Relaxed crystal structures

Mg8Ag (I4/mmm), relaxed in r2SCAN:
{"group": "I4/mmm", "cell": {"a": 9.779, "c": 4.021}, "sites": [["Mg", "8h", 0.3403, 0.3403, 0], ["Mg", "8i", 0.3312, 0, 0], ["Ag", "2a", 0, 0, 0]]}

Mg8Ag (Cmcm), relaxed in r2SCAN:
{"group": "Cmcm", "cell": {"a": 9.42, "b": 16.211, "c": 5.01}, "sites": [["Ag", "4c", 0, 0.7778, 0.25], ["Mg", "4c", 0, 0.1141, 0.25], ["Mg", "4c", 0, 0.4456, 0.25], ["Mg", "8g", 0.339, 0.1136, 0.25], ["Mg", "8g", 0.3346, 0.4406, 0.25], ["Mg", "8g", 0.3346, 0.7759, 0.25]]}

WRu4Ga3 (Im-3m), relaxed in r2SCAN:
{"group": "Im-3m", "cell": {"a": 6.049}, "sites": [["W", "2a", 0, 0, 0], ["Ga", "6b", 0, 0.5, 0.5], ["Ru", "8c", 0.25, 0.25, 0.25]]}
